Relaxed structures: I4/mcm FeSn2(110) on Pbcn W2C(010)

1 cell of FeSn2(110) on 2 of W2C(010), with [001] along [001]; the film is strained by +1.5% and −1.9% in the plane and +0.2% along its normal. The learned potential PET-MAD placed the film on the substrate, for up to three pairs of terminations. DFT then relaxed up to 6 Å on each side of the interface, with the rest of the substrate held and the rest of the film rigid, and the same atoms of each slab alone.

The interface (16 C, 12 Fe, 24 Sn and 32 W atoms), relaxed in r2SCAN+rVV10:
84
Lattice="0 5.1941 0 -9.4096 0 0 0 0 38.4" pbc="T T F"
C -7.062 3.896 6.791
C -2.357 3.896 6.791
W -6.066 0.396 7.077
W -1.361 0.396 7.077
W -8.04 2.192 7.081
W -3.335 2.192 7.081
C -4.706 1.294 8.418
C -0.001 1.294 8.418
W -5.897 3.009 8.425
W -1.192 3.009 8.425
W -8.216 4.775 8.427
W -3.511 4.775 8.427
W -5.91 0.425 9.947
W -1.205 0.425 9.947
W -8.207 2.167 9.945
W -3.502 2.167 9.945
C -4.705 3.893 9.934
C 0 3.893 9.934
C -7.057 1.299 11.485
C -2.352 1.299 11.485
W -5.844 3.02 11.458
W -1.139 3.02 11.458
W -8.271 4.77 11.46
W -3.566 4.77 11.46
C -2.353 3.894 12.949
W -5.866 0.411 12.971
W -1.151 0.422 12.979
W -8.251 2.183 12.971
W -3.555 2.172 12.979
C -7.057 3.894 12.952
C -9.377 1.316 14.491
C -4.74 1.278 14.491
W -5.931 3.001 14.528
W -1.181 3.04 14.485
W -3.526 4.749 14.485
W -8.187 4.787 14.526
W -1.173 0.431 15.936
W -3.534 2.164 15.934
W -5.919 0.406 16.027
W -8.197 2.189 16.024
C -9.37 3.931 16.068
C -4.746 3.857 16.068
W -1.39 3.04 17.35
W -3.32 4.751 17.352
C -2.355 1.298 17.561
W -6.052 3.034 17.555
W -8.066 4.756 17.556
C -7.061 1.298 17.709
Sn -4.992 0.02 19.26
Sn -9.135 2.57 19.262
Fe -2.357 1.308 19.589
Fe -2.361 3.89 19.828
Fe -7.066 1.291 19.9
Fe -7.066 3.896 20.015
Sn -4.692 2.613 20.644
Sn -0.034 5.171 20.645
Sn -1.516 2.592 22.197
Sn -3.208 5.189 22.201
Sn -7.901 2.59 22.291
Sn -6.232 5.193 22.29
Sn -4.707 2.6 23.69
Sn -0.017 5.182 23.69
Fe -7.066 1.294 24.56
Fe -2.362 1.294 24.56
Fe -7.066 3.891 24.56
Fe -2.362 3.891 24.56
Sn -0.009 2.592 25.385
Sn -4.714 5.189 25.385
Sn -6.231 2.592 26.883
Sn -3.198 2.592 26.883
Sn -7.902 5.189 26.883
Sn -1.526 5.189 26.883
Sn -0.009 2.592 28.38
Sn -4.714 5.189 28.38
Fe -7.066 1.294 29.206
Fe -2.362 1.294 29.206
Fe -7.066 3.891 29.206
Fe -2.362 3.891 29.206
Sn -4.714 2.592 30.031
Sn -0.009 5.189 30.031
Sn -7.902 2.592 31.529
Sn -1.526 2.592 31.529
Sn -6.231 5.189 31.529
Sn -3.198 5.189 31.529

The strained slab of I4/mcm FeSn2(110) alone (12 Fe and 24 Sn atoms), relaxed in r2SCAN+rVV10:
36
Lattice="0 5.1941 0 -9.4096 0 0 0 0 25.6" pbc="T T F"
Sn -0.029 2.587 6.481
Sn -4.734 5.184 6.482
Fe -7.087 1.288 7.516
Fe -2.382 1.29 7.516
Fe -7.087 3.886 7.517
Fe -2.382 3.884 7.516
Sn -4.734 2.587 7.947
Sn -0.029 5.184 7.947
Sn -7.955 2.587 9.745
Sn -1.513 2.587 9.746
Sn -6.218 5.184 9.745
Sn -3.25 5.184 9.745
Sn -4.734 2.587 11.106
Sn -0.029 5.184 11.106
Fe -7.087 1.289 12.051
Fe -2.382 1.289 12.051
Fe -7.087 3.886 12.051
Fe -2.382 3.886 12.051
Sn -0.029 2.588 12.877
Sn -4.734 5.185 12.877
Sn -6.25 2.588 14.374
Sn -3.218 2.588 14.374
Sn -7.923 5.185 14.374
Sn -1.546 5.185 14.374
Sn -0.029 2.588 15.872
Sn -4.734 5.185 15.872
Fe -7.087 1.289 16.697
Fe -2.382 1.289 16.697
Fe -7.087 3.886 16.697
Fe -2.382 3.886 16.697
Sn -4.734 2.588 17.523
Sn -0.029 5.185 17.523
Sn -7.923 2.588 19.02
Sn -1.546 2.588 19.02
Sn -6.25 5.185 19.02
Sn -3.218 5.185 19.02

The interface (16 C, 12 Fe, 24 Sn and 32 W atoms), relaxed in r2SCAN+rVV10:
84
Lattice="0 5.1941 0 -9.4096 0 0 0 0 38.4" pbc="T T F"
C -7.061 1.294 6.845
C -2.356 1.294 6.845
W -5.804 2.858 7.186
W -1.1 2.858 7.186
W -8.311 4.918 7.188
W -3.607 4.918 7.188
W -5.789 0.4 8.409
W -1.085 0.4 8.409
W -8.322 2.187 8.41
W -3.617 2.187 8.41
C -7.056 3.89 8.418
C -2.351 3.89 8.418
C -4.705 1.295 10
C 0 1.295 10
W -5.922 3.035 10.005
W -1.218 3.035 10.005
W -8.194 4.747 10.001
W -3.489 4.747 10.001
W -5.921 0.425 11.479
W -1.216 0.425 11.479
W -8.195 2.166 11.479
W -3.49 2.166 11.479
C -4.705 3.893 11.476
C 0 3.893 11.476
C -7.058 1.296 13.041
C -2.353 1.296 13.031
W -5.843 3.04 13.041
W -1.138 3.027 13.02
W -8.273 4.747 13.042
W -3.568 4.759 13.02
W -5.838 0.442 14.509
W -1.119 0.409 14.468
W -8.277 2.152 14.51
W -3.586 2.184 14.468
C -7.058 3.894 14.548
C -2.352 3.894 14.516
C -0.014 1.248 16.058
C -4.69 1.345 16.058
W -1.229 3.008 16.074
W -5.931 3.09 16.116
W -8.182 4.699 16.118
W -3.476 4.78 16.074
W -1.196 0.256 17.36
W -5.882 0.428 17.432
W -8.232 2.167 17.432
W -3.509 2.338 17.36
C -0.069 3.805 17.795
C -4.636 3.983 17.794
Sn -7.057 3.894 19.195
Sn -2.353 1.296 19.538
Fe -9.373 2.625 19.838
Fe -4.741 5.163 19.838
Fe -4.667 2.6 19.854
Fe -0.037 5.189 19.855
Sn -7.057 1.298 20.486
Sn -2.352 3.893 20.774
Sn -8.55 3.89 22.239
Sn -5.563 3.899 22.239
Sn -3.901 1.307 22.314
Sn -0.802 1.288 22.313
Sn -7.057 1.298 23.704
Sn -2.352 3.895 23.749
Fe -4.704 2.596 24.595
Fe 0.001 2.596 24.595
Fe -4.704 5.193 24.595
Fe 0.001 5.193 24.595
Sn -2.352 1.298 25.42
Sn -7.056 3.895 25.42
Sn -8.573 1.298 26.918
Sn -5.54 1.298 26.918
Sn -3.868 3.895 26.918
Sn -0.835 3.895 26.918
Sn -2.352 1.298 28.415
Sn -7.056 3.895 28.415
Fe -4.704 2.596 29.241
Fe 0.001 2.596 29.241
Fe -4.704 5.193 29.241
Fe 0.001 5.193 29.241
Sn -7.056 1.298 30.067
Sn -2.352 3.895 30.067
Sn -3.868 1.298 31.564
Sn -0.835 1.298 31.564
Sn -8.573 3.895 31.564
Sn -5.54 3.895 31.564

The interface (16 C, 12 Fe, 24 Sn and 32 W atoms), relaxed in r2SCAN+rVV10:
84
Lattice="0 5.1941 0 -9.4096 0 0 0 0 38.4" pbc="T T F"
C -7.061 1.294 6.515
C -2.356 1.294 6.515
W -5.804 2.858 6.856
W -1.1 2.858 6.856
W -8.311 4.918 6.859
W -3.607 4.918 6.859
W -5.789 0.4 8.079
W -1.085 0.4 8.079
W -8.322 2.187 8.08
W -3.617 2.187 8.08
C -7.056 3.89 8.088
C -2.351 3.89 8.088
C -4.705 1.295 9.67
C 0 1.295 9.67
W -5.922 3.035 9.675
W -1.218 3.035 9.675
W -8.194 4.747 9.671
W -3.489 4.747 9.671
W -5.921 0.425 11.149
W -1.216 0.425 11.149
W -8.195 2.166 11.15
W -3.49 2.166 11.15
C -4.705 3.893 11.146
C 0 3.893 11.146
C -7.057 1.3 12.704
C -2.349 1.301 12.708
W -5.843 3.031 12.698
W -1.14 3.03 12.695
W -8.276 4.764 12.697
W -3.568 4.761 12.702
W -5.834 0.433 14.161
W -1.125 0.444 14.178
W -8.294 2.16 14.158
W -3.583 2.157 14.156
C -7.053 3.889 14.192
C -2.348 3.893 14.19
W -1.219 3.021 15.747
W -8.187 4.79 15.717
W -3.443 4.802 15.733
C -4.724 1.293 15.776
C -0.011 1.302 15.809
W -5.941 3.023 15.77
W -3.456 2.333 17.036
W -5.902 0.287 17.096
W -1.254 0.293 17.115
W -8.144 2.291 17.053
C -9.389 3.911 17.265
C -4.704 3.888 17.32
Sn -4.131 0.897 19.347
Sn -7.335 0.926 19.418
Sn -2.496 3.546 19.386
Sn -8.956 3.49 19.52
Sn -1.055 0.959 20.651
Sn -5.745 3.419 20.817
Fe -3.406 2.204 21.724
Fe -8.092 4.8 21.703
Fe -3.417 4.809 21.652
Fe -8.07 2.188 21.777
Sn -5.74 0.875 22.531
Sn -1.055 3.518 22.527
Sn -8.957 0.898 23.998
Sn -2.544 0.903 23.988
Sn -7.241 3.495 24.016
Sn -4.245 3.497 23.997
Sn -5.746 0.903 25.506
Sn -1.042 3.5 25.506
Fe -8.099 2.202 26.331
Fe -3.394 2.202 26.331
Fe -8.099 4.799 26.331
Fe -3.394 4.799 26.331
Sn -1.042 0.903 27.157
Sn -5.746 3.5 27.157
Sn -7.263 0.903 28.655
Sn -4.23 0.903 28.655
Sn -8.935 3.5 28.655
Sn -2.558 3.5 28.655
Sn -1.042 0.903 30.152
Sn -5.746 3.5 30.152
Fe -8.099 2.202 30.978
Fe -3.394 2.202 30.978
Fe -8.099 4.799 30.978
Fe -3.394 4.799 30.978
Sn -5.746 0.903 31.803
Sn -1.042 3.5 31.803

The strained slab of I4/mcm FeSn2(110) alone (12 Fe and 24 Sn atoms), relaxed in r2SCAN+rVV10:
36
Lattice="0 5.1941 0 -9.4096 0 0 0 0 25.6" pbc="T T F"
Sn -7.297 0.968 6.531
Sn -4.197 0.969 6.534
Sn -8.903 3.566 6.532
Sn -2.592 3.565 6.533
Sn -1.041 0.969 7.978
Sn -5.75 3.565 7.978
Fe -8.099 2.265 8.945
Fe -3.394 2.269 8.944
Fe -8.099 4.865 8.944
Fe -3.395 4.862 8.944
Sn -5.747 0.969 9.699
Sn -1.041 3.565 9.699
Sn -8.956 0.969 11.236
Sn -2.539 0.968 11.234
Sn -7.243 3.565 11.235
Sn -4.251 3.565 11.235
Sn -5.747 0.968 12.723
Sn -1.042 3.565 12.723
Fe -8.099 2.267 13.549
Fe -3.394 2.267 13.549
Fe -8.099 4.864 13.549
Fe -3.394 4.864 13.549
Sn -1.042 0.968 14.374
Sn -5.747 3.565 14.374
Sn -7.263 0.968 15.872
Sn -4.231 0.968 15.872
Sn -8.935 3.565 15.872
Sn -2.558 3.565 15.872
Sn -1.042 0.968 17.369
Sn -5.747 3.565 17.369
Fe -8.099 2.267 18.195
Fe -3.394 2.267 18.195
Fe -8.099 4.864 18.195
Fe -3.394 4.864 18.195
Sn -5.747 0.968 19.02
Sn -1.042 3.565 19.02
